Relaxed structures: BaTiO3/K0.5Ag0.5Nb0.25Sb0.75O3 on BaTiO3(001)

Each layer is strained to the substrate's lattice, and an alloy is one ordered cell. In a superlattice, the layers' middles were held while the interfaces relaxed.

Bulk K0.5Ag0.5Nb0.25Sb0.75O3, strained in its (001) plane, started from a⁻a⁻c⁺ tilts (K0.5Ag0.5Nb0.25Sb0.75O3), relaxed in r2SCAN:
{"group": "P-1", "cell": {"a": 5.649, "b": 5.649, "c": 7.838, "alpha": 90.01, "beta": 90.04, "gamma": 90.0}, "sites": [["Ag", "2i", 0.0001, 0.4976, 0.2504], ["K", "2i", 0.4985, 0.0037, 0.752], ["Nb", "1a", 0, 0, 0], ["O", "2i", 0.0276, 0.9801, 0.7492], ["O", "2i", 0.2269, 0.7258, 0.4652], ["O", "2i", 0.2465, 0.7453, 0.0238], ["O", "2i", 0.2545, 0.2463, 0.0099], ["O", "2i", 0.2719, 0.2285, 0.4884], ["O", "2i", 0.4447, 0.5157, 0.7492], ["Sb", "1b", 0, 0, 0.5], ["Sb", "1e", 0.5, 0.5, 0], ["Sb", "1h", 0.5, 0.5, 0.5]]}

Bulk K0.5Ag0.5Nb0.25Sb0.75O3, strained in its (001) plane, started from a⁻a⁻c⁻ tilts (K0.5Ag0.5Nb0.25Sb0.75O3), relaxed in r2SCAN:
{"group": "P-1", "cell": {"a": 5.649, "b": 5.649, "c": 7.838, "alpha": 90.02, "beta": 90.04, "gamma": 90.0}, "sites": [["Ag", "2i", 0, 0.4978, 0.2503], ["K", "2i", 0.4985, 0.0037, 0.7521], ["Nb", "1a", 0, 0, 0], ["O", "2i", 0.0275, 0.9799, 0.7492], ["O", "2i", 0.2267, 0.7256, 0.4651], ["O", "2i", 0.2464, 0.7453, 0.0239], ["O", "2i", 0.2545, 0.2463, 0.0098], ["O", "2i", 0.2721, 0.2283, 0.4886], ["O", "2i", 0.4448, 0.5159, 0.7492], ["Sb", "1b", 0, 0, 0.5], ["Sb", "1e", 0.5, 0.5, 0], ["Sb", "1h", 0.5, 0.5, 0.5]]}

A superlattice of the two layers (6 Ag, 11 Ba, 7 K, 3 Nb, 72 O, 10 Sb and 11 Ti atoms), relaxed in r2SCAN:
120
Lattice="5.649 0 0 0 5.649 0 0.0192 -0.0063 47.439" pbc="T T T"
O 1.417 4.242 -0.001
O 4.244 1.402 0.053
O 4.239 4.252 0.105
Ba 2.815 0.013 2.007
Ba 0.003 2.837 1.994
O 2.8 2.797 1.968
O 0.024 5.644 2.022
Ti 5.65 0.105 3.954
O 1.395 1.365 4.011
O 4.251 1.361 3.996
Ti 2.822 2.922 4.04
O 1.439 4.177 4.005
O 4.211 4.175 3.991
Ba 2.825 0.016 6.004
O 2.827 2.814 5.983
Ba 5.648 2.839 6.002
O 5.646 5.633 6.016
Ti 5.649 0 7.988
O 1.412 1.412 7.987
O 4.237 1.412 7.988
Ti 2.825 2.825 7.988
O 1.412 4.237 7.987
O 4.237 4.237 7.988
Ba 2.825 0 9.984
O 5.649 0 9.984
O 2.824 2.824 9.984
Ba 5.649 2.824 9.984
Ti 5.649 0 11.981
O 1.412 1.412 11.982
O 4.237 1.412 11.981
Ti 2.825 2.825 11.981
O 1.412 4.237 11.982
O 4.237 4.237 11.981
Ba 2.824 0 13.978
O 5.649 0 13.978
O 2.825 2.825 13.978
Ba 5.649 2.825 13.978
O 1.43 1.467 15.968
O 4.218 1.468 15.971
Ti 2.824 2.727 15.976
O 1.393 4.294 15.97
O 4.254 4.295 15.972
Ti 5.648 5.552 15.963
Ba 2.821 0.01 17.989
O 5.651 0.002 17.964
O 2.819 2.823 17.968
Ba 5.649 2.831 17.957
Ti 5.642 0.118 19.918
O 4.272 1.363 19.94
O 1.425 4.167 19.946
O 4.223 4.172 19.925
O 1.371 1.357 19.96
Ti 2.828 2.951 19.952
K 2.826 0.018 21.874
Ba 5.65 2.843 21.874
O 2.863 2.827 21.969
O 5.605 5.618 21.994
O 1.415 1.407 23.836
Nb 0.018 0.005 23.924
Sb 2.825 2.817 23.943
O 1.407 4.223 23.898
O 4.245 1.423 23.966
O 4.251 4.207 24.021
O 0.124 0.099 25.918
O 2.568 2.741 25.904
Ag 0.019 2.799 25.95
K 2.832 5.622 25.873
O 4.382 4.085 27.6
O 4.111 1.279 27.783
Sb 2.836 2.82 27.861
O 1.552 4.357 27.934
Sb 5.656 5.643 27.855
O 1.284 1.554 28.114
K 2.839 0.016 29.827
Ag 5.659 2.833 29.813
O 3.14 2.913 29.808
O 5.506 5.533 29.803
O 1.4 1.436 31.577
O 1.445 4.255 31.686
Nb 5.656 -0.002 31.763
O 4.219 1.389 31.841
Sb 2.832 2.822 31.763
O 4.264 4.208 31.95
O 0.165 0.109 33.729
O 2.521 2.733 33.729
Ag 5.657 2.808 33.726
K 2.825 5.625 33.707
O 4.377 4.097 35.409
O 4.123 1.287 35.591
Sb 5.659 -0.003 35.682
Sb 2.835 2.821 35.682
O 1.546 4.355 35.773
O 1.292 1.545 35.955
Ag 5.661 2.834 37.639
O 3.149 2.91 37.636
O 5.505 5.533 37.635
K 2.845 0.017 37.658
O 1.406 1.434 39.41
O 1.45 4.253 39.523
Nb 5.662 -0.003 39.6
Sb 2.838 2.82 39.594
O 4.225 1.387 39.672
O 4.27 4.205 39.785
K 2.832 5.622 41.536
O 0.163 0.111 41.563
O 2.533 2.724 41.555
Ag 5.661 2.806 41.556
O 4.394 4.083 43.253
O 4.115 1.272 43.437
Sb 5.665 -0.005 43.517
Sb 2.836 2.818 43.5
O 1.563 4.366 43.584
O 1.28 1.561 43.775
O 3.113 2.9 45.447
K 2.833 0.017 45.507
Ag 0.02 2.827 45.489
O 5.554 5.539 45.474
Ti 5.635 5.628 47.341
O 1.424 1.419 47.385
Sb 2.845 2.82 47.396
